Relaxed structures: Fm-3m NbN(100) on Pna21 CdP2(010)

10 cells of NbN(100) on 2 of CdP2(010), with [021] along [100]; the film is strained by +5.0% and +0.7% in the plane and −0.8% along its normal. The learned potential PET-MAD placed the film on the substrate, for up to three pairs of terminations. DFT then relaxed up to 6 Å on each side of the interface, with the rest of the substrate held and the rest of the film rigid, and the same atoms of each slab alone.

The interface (28 Cd, 60 N, 60 Nb and 56 P atoms), relaxed in r2SCAN+rVV10:
204
Lattice="0 9.9192 0 -10.3401 0 0 0 0 44.8" pbc="T T F"
Cd -5.304 1.208 6.622
Cd -0.134 1.208 6.622
P -7.185 9.587 7.045
P -2.014 9.587 7.045
P -8.476 1.167 8.104
P -3.306 1.167 8.104
P -5.917 8.567 8.503
P -0.747 8.567 8.503
Cd -7.952 3.349 9.27
Cd -2.782 3.349 9.27
P -9.641 9.915 9.547
P -4.471 9.915 9.547
P -9.675 5.179 9.665
P -4.505 5.179 9.665
Cd -7.695 8.373 10.375
Cd -2.525 8.373 10.375
P -5.921 3.811 10.716
P -0.75 3.811 10.716
P -8.575 6.155 11.271
P -3.405 6.155 11.271
Cd -5.185 1.514 11.524
Cd -0.015 1.514 11.524
P -6.998 4.927 12.232
P -1.828 4.927 12.232
P -6.983 9.857 12.446
P -1.813 9.857 12.446
Cd -10.337 6.48 13.131
Cd -5.167 6.48 13.131
P -8.55 1.186 13.354
P -3.38 1.186 13.354
P -5.965 8.733 13.989
P -0.795 8.733 13.989
Cd -7.752 3.439 14.213
Cd -2.582 3.439 14.213
P -9.568 0.062 14.898
P -4.398 0.062 14.898
P -9.568 5.022 15.147
P -4.398 5.022 15.147
Cd -7.752 8.398 15.832
Cd -2.582 8.398 15.832
P -5.965 3.774 16.055
P -0.795 3.774 16.055
P -8.55 6.145 16.691
P -3.38 6.145 16.691
Cd -10.337 1.521 16.914
Cd -5.167 1.521 16.914
P -6.983 4.897 17.599
P -1.813 4.897 17.599
P -6.983 9.857 17.848
P -1.813 9.857 17.848
Cd -10.337 6.48 18.533
Cd -5.167 6.48 18.533
P -8.55 1.186 18.757
P -3.38 1.186 18.757
P -5.965 8.733 19.392
P -0.795 8.733 19.392
Cd -7.752 3.439 19.615
Cd -2.582 3.439 19.615
P -9.598 0.05 20.296
P -4.367 0.06 20.326
P -9.544 5.021 20.569
P -4.304 5.131 20.605
Cd -7.817 8.327 21.124
Cd -2.592 8.376 21.259
P -0.766 3.702 21.403
P -5.861 3.799 21.413
P -8.442 6.041 22.154
Cd -0.062 1.467 22.337
P -3.313 6.146 22.256
Cd -4.905 1.659 22.378
P -7.11 0.417 22.734
P -1.768 4.722 23.023
P -7.029 4.578 23.074
P -1.879 9.792 23.354
P -5.876 8.717 23.488
P -8.603 1.301 24.112
Cd -10.245 6.168 24.073
Cd -5.03 5.814 24.326
P -3.339 0.893 24.622
Cd -3.343 3.528 24.694
Cd -7.613 7.327 24.727
P -0.9 8.48 24.779
P -9.228 9.35 24.987
P -4.866 9.319 25.286
N -8.79 4.378 27.072
N -7.872 1.468 27.156
N -1.529 3.44 27.162
N -5.938 5.405 27.246
N -2.563 6.396 27.162
Nb -3.904 4.789 27.296
Nb -4.606 7.473 27.321
Nb -5.904 0.617 27.41
N -0.612 0.551 27.409
Nb -2.408 1.529 27.385
Nb -9.789 2.542 27.407
N -4.803 2.502 27.363
Nb -6.867 3.324 27.408
Nb -0.443 5.263 27.394
Nb -7.951 6.258 27.394
N -9.885 7.391 27.449
Nb -1.677 8.259 27.369
N -6.857 8.44 27.437
Nb -8.688 9.469 27.416
N -3.429 9.424 27.487
Nb -7.78 1.334 29.435
Nb -1.564 3.314 29.411
N -6.918 3.471 29.438
N -3.547 4.446 29.437
Nb -8.892 4.59 29.386
Nb -5.685 5.387 29.441
Nb -2.729 6.577 29.412
N -5.582 0.479 29.456
N -2.799 1.446 29.455
N -9.734 2.465 29.454
Nb -4.812 2.65 29.511
N -0.715 5.459 29.455
N -7.685 6.51 29.492
N -4.91 7.459 29.455
N -1.461 8.453 29.465
N -9.009 9.391 29.514
Nb -0.69 0.666 29.576
Nb -9.788 7.27 29.568
Nb -6.876 8.61 29.588
Nb -3.577 9.196 29.563
Nb -2.552 1.313 31.617
N -7.959 1.467 31.643
Nb -6.673 3.285 31.63
N -1.774 3.452 31.628
N -8.687 4.47 31.609
N -5.912 5.44 31.639
N -2.471 6.454 31.618
Nb -4.61 7.228 31.645
Nb -1.724 8.601 31.636
Nb -8.752 9.223 31.64
N -0.408 0.5 31.702
Nb -5.82 0.683 31.652
N -4.514 2.505 31.671
Nb -9.969 2.674 31.663
Nb -3.764 4.668 31.658
Nb -0.477 5.262 31.682
Nb -7.927 6.605 31.654
N -10.068 7.436 31.688
N -6.609 8.427 31.708
N -3.864 9.406 31.688
N -5.735 0.486 33.801
Nb -0.565 0.486 33.801
Nb -7.803 1.478 33.801
N -2.633 1.478 33.801
N -9.871 2.47 33.801
Nb -4.701 2.47 33.801
N -6.769 3.462 33.801
Nb -1.599 3.462 33.801
Nb -8.837 4.454 33.801
N -3.667 4.454 33.801
Nb -5.735 5.445 33.801
N -0.565 5.445 33.801
N -7.803 6.437 33.801
Nb -2.633 6.437 33.801
Nb -9.871 7.429 33.801
N -4.701 7.429 33.801
Nb -6.769 8.421 33.801
N -1.599 8.421 33.801
N -8.837 9.413 33.801
Nb -3.667 9.413 33.801
N -0.554 0.491 35.946
N -7.793 1.483 35.946
N -4.691 2.475 35.946
N -1.589 3.467 35.946
N -8.827 4.459 35.946
N -5.725 5.451 35.946
N -2.623 6.442 35.946
N -9.861 7.434 35.946
N -6.759 8.426 35.946
N -3.656 9.418 35.946
Nb -5.723 0.488 36.095
Nb -2.621 1.48 36.095
Nb -9.859 2.472 36.095
Nb -6.757 3.464 36.095
Nb -3.655 4.456 36.095
Nb -0.553 5.448 36.095
Nb -7.791 6.44 36.095
Nb -4.689 7.432 36.095
Nb -1.587 8.424 36.095
Nb -8.825 9.415 36.095
Nb -0.559 0.49 38.011
Nb -7.798 1.482 38.011
Nb -4.696 2.474 38.011
Nb -1.593 3.466 38.011
Nb -8.832 4.458 38.011
Nb -5.73 5.45 38.011
Nb -2.627 6.442 38.011
Nb -9.866 7.434 38.011
Nb -6.763 8.425 38.011
Nb -3.662 9.417 38.011
N -5.726 0.492 38.27
N -2.624 1.484 38.27
N -9.862 2.476 38.27
N -6.76 3.467 38.27
N -3.658 4.459 38.27
N -0.556 5.451 38.27
N -7.794 6.443 38.27
N -4.692 7.435 38.27
N -1.59 8.427 38.27
N -8.828 9.419 38.27

The strained slab of Fm-3m NbN(100) alone (60 N and 60 Nb atoms), relaxed in r2SCAN+rVV10:
120
Lattice="0 9.9192 0 -10.3401 0 0 0 0 25.6" pbc="T T F"
N -0.542 0.517 7.23
N -7.696 1.513 7.23
N -4.678 2.501 7.23
N -1.492 3.497 7.23
N -8.814 4.485 7.23
N -5.628 5.48 7.23
N -2.61 6.469 7.23
N -9.764 7.464 7.23
N -6.746 8.453 7.23
N -3.56 9.448 7.23
Nb -5.582 0.473 7.494
Nb -2.653 1.563 7.493
Nb -9.718 2.457 7.494
Nb -6.789 3.547 7.493
Nb -3.514 4.441 7.494
Nb -0.585 5.531 7.493
Nb -7.65 6.425 7.494
Nb -4.721 7.515 7.493
Nb -1.446 8.409 7.494
Nb -8.857 9.498 7.493
Nb -0.423 0.383 9.494
N -5.859 0.538 9.525
N -2.4 1.494 9.521
Nb -7.836 1.649 9.489
Nb -4.559 2.367 9.494
N -9.995 2.522 9.525
N -6.536 3.478 9.521
Nb -1.632 3.633 9.489
Nb -8.695 4.351 9.494
N -3.791 4.506 9.525
N -0.332 5.461 9.521
Nb -5.768 5.616 9.489
Nb -2.491 6.334 9.494
N -7.927 6.49 9.525
N -4.468 7.445 9.521
Nb -9.904 7.6 9.489
Nb -6.627 8.318 9.494
N -1.723 8.473 9.525
N -8.604 9.429 9.521
Nb -3.7 9.584 9.489
Nb -5.588 0.361 11.699
N -0.655 0.504 11.673
N -7.594 1.541 11.668
Nb -2.659 1.689 11.692
Nb -9.723 2.345 11.699
N -4.791 2.488 11.673
N -1.39 3.525 11.668
Nb -6.795 3.673 11.692
Nb -3.519 4.328 11.699
N -8.927 4.472 11.673
N -5.526 5.508 11.668
Nb -0.591 5.657 11.692
Nb -7.656 6.312 11.699
N -2.723 6.456 11.673
N -9.662 7.492 11.668
Nb -4.727 7.641 11.692
Nb -1.451 8.296 11.699
N -6.859 8.439 11.673
N -3.458 9.476 11.668
Nb -8.863 9.624 11.692
N -5.711 0.526 13.842
Nb -0.54 0.526 13.842
Nb -7.779 1.518 13.842
N -2.609 1.518 13.842
N -9.847 2.51 13.842
Nb -4.677 2.51 13.842
N -6.745 3.502 13.842
Nb -1.575 3.502 13.842
Nb -8.813 4.494 13.842
N -3.643 4.494 13.842
Nb -5.711 5.485 13.842
N -0.54 5.485 13.842
N -7.779 6.477 13.842
Nb -2.609 6.477 13.842
Nb -9.847 7.469 13.842
N -4.677 7.469 13.842
Nb -6.745 8.461 13.842
N -1.575 8.461 13.842
N -8.813 9.453 13.842
Nb -3.643 9.453 13.842
N -0.53 0.531 15.987
N -7.768 1.523 15.987
N -4.666 2.515 15.987
N -1.564 3.507 15.987
N -8.802 4.499 15.987
N -5.7 5.491 15.987
N -2.598 6.482 15.987
N -9.836 7.474 15.987
N -6.734 8.466 15.987
N -3.632 9.458 15.987
Nb -5.699 0.528 16.136
Nb -2.596 1.52 16.136
Nb -9.835 2.512 16.136
Nb -6.732 3.504 16.136
Nb -3.63 4.496 16.136
Nb -0.528 5.488 16.136
Nb -7.766 6.48 16.136
Nb -4.664 7.472 16.136
Nb -1.562 8.463 16.136
Nb -8.8 9.455 16.136
Nb -0.535 0.53 18.052
Nb -7.773 1.522 18.052
Nb -4.671 2.514 18.052
Nb -1.569 3.506 18.052
Nb -8.807 4.498 18.052
Nb -5.705 5.49 18.052
Nb -2.603 6.482 18.052
Nb -9.841 7.474 18.052
Nb -6.739 8.466 18.052
Nb -3.637 9.457 18.052
N -5.702 0.532 18.311
N -2.599 1.524 18.311
N -9.838 2.516 18.311
N -6.736 3.507 18.311
N -3.634 4.499 18.311
N -0.531 5.491 18.311
N -7.77 6.483 18.311
N -4.668 7.475 18.311
N -1.566 8.467 18.311
N -8.804 9.459 18.311
